Relaxed structures from a DFT study of Pd on Rh's site at the 1/2⟨110⟩ edge dislocation in Rh (Fm-3m)

They can include metastable forms and reference structures, such as a clean host or a free molecule. Learned potentials proposed many of the starting structures, and made any amorphous part.

The defect in the dipole's cell (PdRh743), relaxed in PBEsol with the first 502 atoms held:
744
Lattice="41.6992 0 0 0.0692 26.1953 2.3156 0 0 9.2623" pbc="T T T"
Rh 36.153 1.019 0.745
Rh 38.925 1.153 0.724
Rh 0.006 1.285 0.7
Rh 11.214 1.309 0.691
Rh 2.791 1.379 0.671
Rh 5.601 1.407 0.656
Rh 8.422 1.389 0.664
Rh 22.491 7.32 0.716
Rh 25.157 7.276 0.715
Rh 27.825 7.275 0.715
Rh 30.493 7.317 0.715
Rh 19.832 7.403 0.717
Rh 33.156 7.396 0.716
Rh 17.188 7.516 0.725
Rh 35.806 7.503 0.72
Rh 38.43 7.634 0.739
Rh 33.389 0.894 0.767
Rh 14.578 7.658 0.751
Rh 12.017 7.824 0.811
Rh 41.007 7.792 0.788
Rh 1.848 7.905 0.868
Rh 4.384 7.889 0.949
Rh 9.481 7.899 0.9
Rh 6.939 7.875 0.963
Rh 7.033 3.547 1.344
Rh 12.718 3.399 1.441
Rh 1.308 3.503 1.411
Rh 9.903 3.521 1.391
Rh 4.162 3.551 1.354
Rh 29.216 2.93 1.529
Rh 31.953 3.004 1.519
Rh 34.696 3.109 1.502
Rh 37.447 3.234 1.481
Rh 15.493 3.253 1.474
Rh 40.213 3.371 1.452
Rh 21.224 9.548 1.485
Rh 23.859 9.484 1.477
Rh 26.498 9.463 1.474
Rh 29.138 9.481 1.477
Rh 31.776 9.541 1.483
Rh 18.597 9.649 1.496
Rh 34.407 9.638 1.492
Rh 15.987 9.783 1.515
Rh 37.022 9.764 1.509
Rh 13.395 9.936 1.548
Rh 39.62 9.91 1.537
Rh 34.248 16.243 1.51
Rh 36.844 16.389 1.54
Rh 0.509 10.043 1.577
Rh 3.093 10.103 1.615
Rh 5.663 10.103 1.632
Rh 8.229 10.099 1.623
Rh 10.809 10.058 1.59
Rh 39.457 16.518 1.558
Rh 0.388 16.619 1.567
Rh 10.941 16.633 1.568
Rh 3.026 16.684 1.574
Rh 5.665 16.708 1.577
Rh 8.304 16.691 1.575
Rh 5.607 5.671 1.94
Rh 2.731 5.662 2.002
Rh 8.459 5.662 1.965
Rh 11.401 5.601 2.108
Rh 16.992 5.339 2.244
Rh 35.967 5.327 2.25
Rh 14.24 5.472 2.208
Rh 38.702 5.452 2.223
Rh 41.498 5.583 2.156
Rh 30.432 11.698 2.241
Rh 7.062 25.436 2.25
Rh 22.426 5.138 2.272
Rh 25.132 5.09 2.277
Rh 27.836 5.09 2.277
Rh 30.541 5.136 2.273
Rh 19.714 5.225 2.262
Rh 33.25 5.219 2.264
Rh 33.052 11.78 2.257
Rh 35.662 11.901 2.276
Rh 38.263 12.043 2.299
Rh 14.754 12.065 2.305
Rh 12.157 12.201 2.336
Rh 40.862 12.181 2.328
Rh 32.866 18.359 2.256
Rh 35.438 18.519 2.309
Rh 38.056 18.652 2.33
Rh 1.667 18.846 2.336
Rh 40.704 18.763 2.335
Rh 4.334 18.893 2.336
Rh 7.002 18.897 2.336
Rh 9.669 18.858 2.336
Rh 34.92 25 2.33
Rh 37.693 25.135 2.309
Rh 12.598 25.284 2.283
Rh 40.458 25.262 2.287
Rh 1.52 25.368 2.266
Rh 4.286 25.429 2.251
Rh 9.834 25.385 2.261
Rh 1.765 12.274 2.36
Rh 4.365 12.309 2.383
Rh 6.959 12.308 2.386
Rh 9.555 12.281 2.368
Rh 32.139 24.871 2.355
Rh 37.538 1.086 3.05
Rh 12.607 1.247 3.021
Rh 40.314 1.221 3.028
Rh 1.398 1.339 3
Rh 4.191 1.401 2.976
Rh 7.014 1.404 2.972
Rh 9.82 1.358 2.991
Rh 23.824 7.293 3.031
Rh 26.491 7.27 3.03
Rh 29.16 7.291 3.031
Rh 21.16 7.357 3.032
Rh 31.826 7.352 3.031
Rh 34.484 7.447 3.033
Rh 18.507 7.456 3.035
Rh 15.878 7.583 3.05
Rh 37.122 7.566 3.042
Rh 31.704 13.924 3.019
Rh 34.305 14.039 3.05
Rh 32.009 0.839 3.093
Rh 34.77 0.955 3.071
Rh 13.291 7.742 3.093
Rh 39.725 7.71 3.074
Rh 0.58 7.864 3.14
Rh 36.904 14.182 3.078
Rh 39.507 14.319 3.099
Rh 0.423 14.427 3.116
Rh 10.9 14.44 3.12
Rh 3.044 14.491 3.131
Rh 5.663 14.512 3.139
Rh 8.281 14.496 3.134
Rh 36.52 20.767 3.131
Rh 39.245 20.887 3.111
Rh 0.26 20.987 3.099
Rh 11.084 21.003 3.098
Rh 2.967 21.057 3.092
Rh 5.671 21.086 3.089
Rh 8.376 21.067 3.091
Rh 3.115 7.908 3.229
Rh 10.748 7.88 3.169
Rh 33.753 20.635 3.176
Rh 5.66 7.875 3.282
Rh 8.213 7.888 3.255
Rh 2.727 3.541 3.696
Rh 5.598 3.55 3.658
Rh 8.47 3.543 3.677
Rh 11.318 3.47 3.736
Rh 30.584 2.962 3.841
Rh 33.324 3.054 3.827
Rh 36.07 3.17 3.808
Rh 14.108 3.325 3.774
Rh 38.828 3.302 3.783
Rh 41.604 3.441 3.75
Rh 22.541 9.511 3.796
Rh 25.179 9.468 3.791
Rh 27.818 9.467 3.79
Rh 30.457 9.506 3.795
Rh 19.909 9.594 3.805
Rh 33.093 9.586 3.803
Rh 17.29 9.713 3.82
Rh 35.717 9.698 3.815
Rh 38.323 9.835 3.837
Rh 14.689 9.859 3.846
Rh 32.954 16.171 3.806
Rh 35.545 16.317 3.842
Rh 1.567 23.199 3.843
Rh 9.782 23.215 3.841
Rh 4.304 23.256 3.836
Rh 7.043 23.263 3.835
Rh 12.102 10.006 3.884
Rh 40.914 9.983 3.872
Rh 1.802 10.084 3.913
Rh 4.38 10.106 3.942
Rh 6.945 10.101 3.946
Rh 9.517 10.087 3.924
Rh 38.149 16.457 3.866
Rh 40.77 16.573 3.879
Rh 1.706 16.656 3.886
Rh 4.346 16.701 3.892
Rh 6.985 16.704 3.892
Rh 9.623 16.667 3.887
Rh 35.018 22.852 3.903
Rh 37.778 22.985 3.877
Rh 40.526 23.104 3.858
Rh 9.921 5.642 4.338
Rh 4.181 5.672 4.271
Rh 7.027 5.668 4.258
Rh 1.252 5.631 4.398
Rh 15.623 5.404 4.545
Rh 12.839 5.542 4.488
Rh 40.089 5.519 4.515
Rh 23.779 5.109 4.591
Rh 26.484 5.084 4.593
Rh 29.188 5.107 4.591
Rh 21.071 5.178 4.583
Rh 31.895 5.173 4.585
Rh 18.355 5.279 4.57
Rh 34.607 5.27 4.573
Rh 37.33 5.388 4.554
Rh 29.122 11.675 4.55
Rh 31.743 11.733 4.564
Rh 34.359 11.836 4.581
Rh 36.964 11.971 4.602
Rh 13.456 12.138 4.636
Rh 39.562 12.115 4.629
Rh 34.145 18.441 4.602
Rh 36.742 18.589 4.638
Rh 39.378 18.711 4.65
Rh 36.308 25.068 4.635
Rh 39.076 25.2 4.614
Rh 0.14 25.319 4.592
Rh 11.216 25.34 4.587
Rh 2.901 25.405 4.573
Rh 5.673 25.44 4.565
Rh 8.449 25.417 4.569
Rh 0.464 12.235 4.659
Rh 10.856 12.248 4.668
Rh 3.066 12.298 4.689
Rh 5.662 12.311 4.703
Rh 8.256 12.3 4.695
Rh 0.334 18.808 4.651
Rh 11.001 18.823 4.651
Rh 3 18.874 4.652
Rh 5.669 18.9 4.652
Rh 8.336 18.883 4.652
Rh 33.53 24.933 4.658
Rh 0.006 1.285 5.331
Rh 11.214 1.309 5.322
Rh 2.791 1.379 5.302
Rh 5.601 1.407 5.287
Rh 8.422 1.389 5.295
Rh 22.491 7.32 5.347
Rh 25.157 7.276 5.346
Rh 27.825 7.275 5.346
Rh 30.493 7.317 5.347
Rh 19.832 7.403 5.348
Rh 33.156 7.396 5.347
Rh 33.389 0.894 5.398
Rh 36.153 1.019 5.376
Rh 38.925 1.153 5.355
Rh 17.188 7.516 5.356
Rh 35.806 7.503 5.351
Rh 38.43 7.634 5.37
Rh 14.578 7.658 5.382
Rh 12.017 7.824 5.443
Rh 41.007 7.792 5.419
Rh 33.005 13.975 5.351
Rh 35.604 14.11 5.38
Rh 38.204 14.253 5.405
Rh 12.208 14.394 5.427
Rh 40.813 14.378 5.423
Rh 1.733 14.465 5.44
Rh 9.59 14.474 5.443
Rh 37.885 20.829 5.435
Rh 40.603 20.94 5.42
Rh 1.614 21.026 5.41
Rh 9.729 21.04 5.409
Rh 4.32 21.077 5.406
Rh 7.023 21.083 5.405
Rh 1.848 7.905 5.5
Rh 9.481 7.899 5.531
Rh 4.354 14.506 5.452
Rh 6.972 14.509 5.454
Rh 35.145 20.702 5.464
Rh 4.384 7.889 5.58
Rh 6.939 7.875 5.594
Rh 1.308 3.503 6.042
Rh 7.033 3.547 5.975
Rh 9.903 3.521 6.022
Rh 4.162 3.551 5.985
Rh 34.696 3.109 6.133
Rh 37.447 3.234 6.112
Rh 15.493 3.252 6.105
Rh 12.718 3.399 6.072
Rh 40.213 3.371 6.083
Rh 21.224 9.548 6.116
Rh 23.859 9.484 6.108
Rh 26.498 9.463 6.105
Rh 29.138 9.481 6.108
Rh 31.776 9.541 6.114
Rh 18.597 9.649 6.127
Rh 34.407 9.638 6.123
Rh 15.987 9.783 6.147
Rh 37.022 9.764 6.14
Rh 34.248 16.243 6.141
Rh 5.673 23.266 6.15
Rh 29.216 2.93 6.161
Rh 31.953 3.004 6.15
Rh 13.395 9.936 6.179
Rh 39.62 9.91 6.169
Rh 0.509 10.043 6.208
Rh 3.093 10.103 6.246
Rh 10.809 10.058 6.221
Rh 36.844 16.389 6.171
Rh 39.457 16.518 6.189
Rh 0.388 16.619 6.198
Rh 10.941 16.633 6.199
Rh 3.026 16.684 6.205
Rh 5.665 16.708 6.208
Rh 8.304 16.691 6.206
Rh 33.633 22.782 6.235
Rh 36.4 22.92 6.205
Rh 39.153 23.047 6.183
Rh 0.198 23.155 6.166
Rh 2.935 23.233 6.154
Rh 8.413 23.245 6.153
Rh 11.152 23.174 6.163
Rh 5.663 10.103 6.263
Rh 8.229 10.099 6.254
Rh 2.731 5.662 6.633
Rh 5.607 5.671 6.571
Rh 8.459 5.662 6.597
Rh 11.401 5.601 6.739
Rh 14.24 5.472 6.839
Rh 41.498 5.583 6.787
Rh 22.426 5.138 6.903
Rh 25.132 5.09 6.908
Rh 27.836 5.09 6.908
Rh 30.541 5.136 6.904
Rh 19.714 5.225 6.893
Rh 33.25 5.219 6.895
Rh 16.992 5.339 6.875
Rh 35.967 5.327 6.881
Rh 38.702 5.452 6.854
Rh 30.432 11.698 6.872
Rh 33.052 11.78 6.888
Rh 35.662 11.901 6.907
Rh 38.263 12.043 6.93
Rh 14.754 12.065 6.936
Rh 32.866 18.359 6.887
Rh 35.438 18.519 6.94
Rh 37.693 25.135 6.94
Rh 12.598 25.284 6.914
Rh 40.458 25.262 6.919
Rh 1.52 25.368 6.897
Rh 4.286 25.429 6.883
Rh 7.062 25.436 6.881
Rh 9.834 25.385 6.892
Rh 12.157 12.201 6.967
Rh 40.862 12.181 6.959
Rh 1.765 12.274 6.991
Rh 4.365 12.309 7.014
Rh 6.959 12.308 7.017
Rh 9.555 12.281 6.999
Rh 38.056 18.652 6.961
Rh 1.667 18.846 6.967
Rh 40.704 18.763 6.967
Rh 4.334 18.893 6.967
Rh 7.002 18.897 6.967
Rh 9.669 18.858 6.967
Rh 32.139 24.871 6.986
Rh 34.92 25 6.961
Rh 1.398 1.339 7.631
Rh 4.191 1.401 7.607
Rh 7.014 1.404 7.603
Rh 9.82 1.358 7.622
Rh 31.704 13.924 7.65
Rh 32.009 0.839 7.724
Rh 34.77 0.955 7.702
Rh 37.538 1.086 7.681
Rh 12.607 1.247 7.652
Rh 40.314 1.221 7.659
Rh 23.824 7.293 7.662
Rh 26.491 7.27 7.661
Rh 29.16 7.291 7.662
Rh 21.16 7.357 7.663
Rh 31.826 7.352 7.662
Rh 34.484 7.447 7.663
Rh 18.507 7.456 7.666
Rh 15.878 7.583 7.681
Rh 37.122 7.566 7.673
Rh 13.291 7.742 7.723
Rh 39.725 7.71 7.705
Rh 34.305 14.039 7.682
Rh 36.904 14.182 7.709
Rh 39.507 14.319 7.73
Rh 0.423 14.427 7.747
Rh 39.245 20.887 7.742
Rh 0.26 20.987 7.73
Rh 11.084 21.003 7.729
Rh 2.967 21.057 7.723
Rh 5.671 21.086 7.721
Rh 8.376 21.067 7.722
Rh 0.58 7.864 7.771
Rh 10.748 7.88 7.8
Rh 10.9 14.44 7.751
Rh 3.044 14.491 7.762
Rh 5.663 14.512 7.77
Rh 8.281 14.496 7.765
Rh 33.753 20.635 7.808
Rh 36.52 20.767 7.763
Rh 3.115 7.909 7.86
Rh 5.66 7.875 7.913
Rh 8.213 7.888 7.885
Rh 2.727 3.541 8.327
Rh 5.598 3.55 8.288
Rh 8.47 3.543 8.308
Rh 36.07 3.17 8.439
Rh 14.108 3.325 8.405
Rh 38.828 3.302 8.414
Rh 41.604 3.441 8.381
Rh 11.318 3.469 8.366
Rh 22.541 9.511 8.427
Rh 25.179 9.468 8.421
Rh 27.818 9.467 8.421
Rh 30.457 9.506 8.426
Rh 19.909 9.594 8.436
Rh 33.093 9.586 8.434
Rh 35.717 9.698 8.446
Rh 32.954 16.171 8.437
Rh 30.584 2.962 8.472
Rh 33.324 3.054 8.457
Rh 17.29 9.713 8.451
Rh 38.323 9.835 8.468
Rh 14.689 9.859 8.477
Rh 12.102 10.006 8.515
Rh 40.914 9.983 8.503
Rh 1.802 10.084 8.544
Rh 35.545 16.317 8.473
Rh 38.149 16.457 8.497
Rh 40.77 16.573 8.51
Rh 1.706 16.656 8.517
Rh 4.346 16.701 8.523
Rh 6.985 16.704 8.523
Rh 9.623 16.667 8.518
Rh 35.018 22.852 8.534
Rh 37.778 22.985 8.508
Rh 40.526 23.104 8.489
Rh 1.567 23.199 8.474
Rh 9.782 23.215 8.472
Rh 4.304 23.256 8.467
Rh 7.043 23.263 8.466
Rh 4.38 10.106 8.573
Rh 6.945 10.101 8.577
Rh 9.517 10.087 8.555
Rh 4.181 5.672 8.902
Rh 7.027 5.668 8.889
Rh 1.251 5.631 9.029
Rh 9.921 5.642 8.969
Rh 12.839 5.542 9.119
Rh 40.089 5.519 9.145
Rh 23.779 5.109 9.221
Rh 26.484 5.084 9.224
Rh 29.188 5.107 9.222
Rh 21.071 5.178 9.214
Rh 31.895 5.173 9.216
Rh 18.355 5.279 9.201
Rh 34.607 5.27 9.204
Rh 15.623 5.404 9.176
Rh 37.33 5.388 9.185
Rh 29.122 11.675 9.181
Rh 31.743 11.733 9.195
Rh 34.359 11.836 9.212
Rh 36.964 11.971 9.233
Rh 34.145 18.441 9.233
Rh 39.076 25.2 9.245
Rh 0.14 25.319 9.223
Rh 11.216 25.34 9.218
Rh 2.901 25.405 9.204
Rh 5.673 25.44 9.196
Rh 8.449 25.417 9.2
Rh 13.456 12.138 9.266
Rh 39.562 12.115 9.259
Rh 0.464 12.235 9.29
Rh 10.856 12.248 9.299
Rh 3.066 12.298 9.32
Rh 5.662 12.311 9.334
Rh 8.256 12.3 9.326
Rh 36.742 18.589 9.269
Rh 39.378 18.711 9.28
Rh 0.334 18.808 9.282
Rh 11.001 18.823 9.282
Rh 3 18.874 9.282
Rh 5.669 18.9 9.283
Rh 8.336 18.883 9.282
Rh 33.53 24.933 9.288
Rh 36.308 25.068 9.266
Rh 33.005 13.975 9.982
Rh 35.604 14.11 10.011
Rh 38.204 14.253 10.035
Rh 1.614 21.026 10.041
Rh 9.729 21.04 10.04
Rh 4.32 21.078 10.036
Rh 7.023 21.083 10.036
Rh 12.208 14.394 10.057
Rh 40.813 14.378 10.054
Rh 1.733 14.465 10.071
Rh 4.354 14.506 10.083
Rh 6.972 14.509 10.085
Rh 9.59 14.474 10.074
Rh 35.145 20.702 10.095
Rh 37.885 20.829 10.066
Rh 40.603 20.94 10.051
Rh 36.4 22.92 10.836
Rh 39.153 23.047 10.813
Rh 0.198 23.155 10.796
Rh 2.935 23.233 10.785
Rh 8.413 23.245 10.784
Rh 11.152 23.174 10.794
Rh 5.673 23.266 10.781
Rh 33.633 22.782 10.866
Rh 16.778 1.036 0.741
Rh 13.999 1.177 0.718
Rh 25.084 0.738 0.799
Rh 27.862 0.738 0.8
Rh 22.314 0.793 0.786
Rh 30.629 0.793 0.787
Rh 19.549 0.902 0.763
Rh 23.945 16.068 1.431
Rh 26.511 16.068 1.42
Rh 29.079 16.065 1.434
Rh 23.739 2.931 1.528
Rh 26.478 2.903 1.532
Rh 20.999 3.008 1.516
Rh 18.252 3.119 1.498
Rh 21.361 16.118 1.468
Rh 31.661 16.115 1.469
Rh 18.777 16.256 1.51
Rh 16.182 16.406 1.54
Rh 13.569 16.535 1.558
Rh 25.238 18.296 2.093
Rh 27.792 18.286 2.098
Rh 22.576 11.703 2.242
Rh 25.195 11.663 2.23
Rh 27.812 11.662 2.23
Rh 22.705 18.247 2.163
Rh 30.33 18.261 2.172
Rh 19.958 11.789 2.259
Rh 17.351 11.916 2.279
Rh 20.169 18.374 2.256
Rh 17.594 18.534 2.307
Rh 14.976 18.67 2.328
Rh 12.331 18.78 2.334
Rh 18.142 25.015 2.327
Rh 15.365 25.156 2.305
Rh 23.72 24.784 2.382
Rh 26.543 24.764 2.394
Rh 29.355 24.786 2.383
Rh 20.93 24.877 2.352
Rh 15.39 1.106 3.046
Rh 21.312 13.931 3.02
Rh 23.913 13.872 2.991
Rh 26.507 13.859 2.98
Rh 29.102 13.868 2.991
Rh 26.47 0.728 3.116
Rh 20.933 0.843 3.091
Rh 23.696 0.758 3.11
Rh 29.247 0.76 3.111
Rh 18.167 0.965 3.067
Rh 18.713 14.051 3.052
Rh 16.117 14.2 3.08
Rh 13.514 14.338 3.101
Rh 16.517 20.785 3.131
Rh 13.797 20.906 3.109
Rh 19.256 20.644 3.169
Pd 22.173 20.532 3.311
Rh 30.87 20.531 3.306
Rh 25.145 20.502 3.422
Rh 27.962 20.5 3.417
Rh 25.228 16.068 3.739
Rh 27.793 16.065 3.739
Rh 25.108 2.91 3.846
Rh 27.847 2.911 3.847
Rh 22.369 2.964 3.838
Rh 19.627 3.06 3.824
Rh 16.874 3.185 3.803
Rh 22.655 16.086 3.764
Rh 30.369 16.08 3.765
Rh 20.068 16.178 3.805
Rh 17.481 16.333 3.842
Rh 14.878 16.475 3.866
Rh 12.257 16.589 3.879
Rh 20.802 22.731 3.942
Rh 32.24 22.713 3.937
Rh 18.03 22.868 3.901
Rh 15.271 23.006 3.875
Rh 12.522 23.124 3.855
Rh 23.696 22.642 4.004
Rh 26.548 22.626 4.025
Rh 29.41 22.628 3.994
Rh 23.965 18.283 4.437
Rh 26.515 18.294 4.402
Rh 29.063 18.264 4.445
Rh 26.503 11.658 4.543
Rh 21.429 18.28 4.541
Rh 31.596 18.294 4.532
Rh 21.266 11.74 4.566
Rh 23.885 11.678 4.55
Rh 18.653 11.848 4.584
Rh 16.052 11.989 4.607
Rh 18.886 18.455 4.6
Rh 16.29 18.605 4.637
Rh 13.656 18.728 4.648
Rh 16.751 25.087 4.632
Rh 13.98 25.223 4.609
Rh 22.324 24.817 4.681
Rh 25.129 24.769 4.708
Rh 27.956 24.77 4.708
Rh 30.749 24.821 4.685
Rh 19.536 24.943 4.655
Rh 13.999 1.177 5.349
Rh 22.613 13.894 5.319
Rh 25.211 13.862 5.298
Rh 27.804 13.86 5.298
Rh 30.403 13.889 5.319
Rh 25.084 0.737 5.431
Rh 27.862 0.738 5.431
Rh 22.314 0.792 5.418
Rh 30.629 0.793 5.419
Rh 19.55 0.901 5.395
Rh 16.779 1.035 5.372
Rh 20.012 13.983 5.351
Rh 17.415 14.126 5.382
Rh 14.817 14.272 5.407
Rh 15.155 20.848 5.434
Rh 12.438 20.958 5.418
Rh 32.339 20.574 5.54
Rh 17.896 20.718 5.467
Rh 20.693 20.576 5.558
Rh 23.698 20.505 5.722
Rh 26.539 20.498 5.747
Rh 29.403 20.505 5.695
Rh 20.999 3.007 6.147
Rh 18.252 3.119 6.129
Rh 21.362 16.121 6.101
Rh 23.943 16.072 6.064
Rh 26.511 16.066 6.051
Rh 29.079 16.065 6.064
Rh 31.661 16.115 6.1
Rh 18.775 16.254 6.141
Rh 23.738 2.931 6.159
Rh 26.477 2.903 6.162
Rh 16.181 16.406 6.171
Rh 13.569 16.535 6.189
Rh 19.42 22.794 6.234
Rh 16.649 22.938 6.203
Rh 13.895 23.068 6.18
Rh 22.231 22.645 6.268
Rh 25.112 22.625 6.335
Rh 27.979 22.621 6.332
Rh 30.835 22.656 6.278
Rh 25.238 18.289 6.727
Rh 27.792 18.283 6.73
Rh 22.698 18.273 6.798
Rh 30.329 18.261 6.804
Rh 22.576 11.704 6.873
Rh 25.194 11.663 6.861
Rh 27.812 11.662 6.861
Rh 19.958 11.789 6.89
Rh 17.351 11.916 6.91
Rh 20.161 18.363 6.887
Rh 17.592 18.533 6.939
Rh 15.365 25.156 6.936
Rh 14.975 18.669 6.96
Rh 12.33 18.779 6.965
Rh 23.72 24.783 7.012
Rh 26.544 24.765 7.028
Rh 29.356 24.786 7.015
Rh 20.933 24.875 6.982
Rh 18.142 25.014 6.959
Rh 21.312 13.933 7.649
Rh 23.913 13.873 7.621
Rh 26.507 13.858 7.611
Rh 29.102 13.868 7.622
Rh 26.473 0.73 7.748
Rh 20.932 0.843 7.722
Rh 23.698 0.759 7.741
Rh 29.247 0.759 7.742
Rh 18.165 0.966 7.699
Rh 15.39 1.106 7.676
Rh 18.713 14.051 7.683
Rh 16.117 14.201 7.711
Rh 13.515 14.338 7.733
Rh 13.796 20.906 7.741
Rh 19.287 20.647 7.805
Rh 16.518 20.785 7.761
Rh 30.875 20.53 7.935
Rh 22.197 20.535 7.955
Rh 27.964 20.498 8.047
Rh 25.117 20.503 8.052
Rh 16.874 3.184 8.433
Rh 22.655 16.087 8.395
Rh 25.228 16.068 8.37
Rh 27.794 16.064 8.37
Rh 30.369 16.079 8.396
Rh 20.069 16.18 8.438
Rh 25.108 2.91 8.477
Rh 27.847 2.91 8.478
Rh 22.369 2.964 8.47
Rh 19.627 3.06 8.455
Rh 17.481 16.333 8.473
Rh 14.878 16.475 8.497
Rh 12.257 16.589 8.51
Rh 18.032 22.868 8.533
Rh 15.271 23.006 8.506
Rh 12.522 23.124 8.486
Rh 23.665 22.627 8.625
Rh 29.412 22.626 8.624
Rh 20.82 22.718 8.563
Rh 32.24 22.714 8.569
Rh 26.545 22.623 8.656
Rh 26.516 18.294 9.032
Rh 23.965 18.276 9.07
Rh 29.063 18.263 9.076
Rh 21.266 11.739 9.197
Rh 23.886 11.679 9.181
Rh 26.504 11.657 9.174
Rh 18.653 11.848 9.215
Rh 16.052 11.99 9.238
Rh 21.431 18.3 9.162
Rh 31.596 18.294 9.164
Rh 18.885 18.453 9.233
Rh 13.98 25.223 9.241
Rh 16.289 18.605 9.268
Rh 13.655 18.728 9.279
Rh 22.324 24.82 9.315
Rh 25.128 24.768 9.337
Rh 27.953 24.768 9.338
Rh 30.749 24.821 9.317
Rh 19.536 24.942 9.284
Rh 16.753 25.086 9.263
Rh 22.613 13.894 9.95
Rh 25.211 13.864 9.929
Rh 27.804 13.86 9.929
Rh 30.403 13.889 9.95
Rh 20.012 13.983 9.983
Rh 17.416 14.126 10.013
Rh 14.817 14.272 10.038
Rh 12.438 20.958 10.05
Rh 17.893 20.718 10.09
Rh 15.154 20.848 10.064
Rh 20.681 20.578 10.157
Rh 32.337 20.574 10.172
Rh 23.697 20.51 10.332
Rh 29.403 20.504 10.324
Rh 26.538 20.501 10.369
Rh 16.65 22.938 10.833
Rh 13.895 23.068 10.811
Rh 22.23 22.668 10.894
Rh 30.834 22.656 10.909
Rh 19.427 22.793 10.866
Rh 25.103 22.623 10.967
Rh 27.979 22.62 10.962
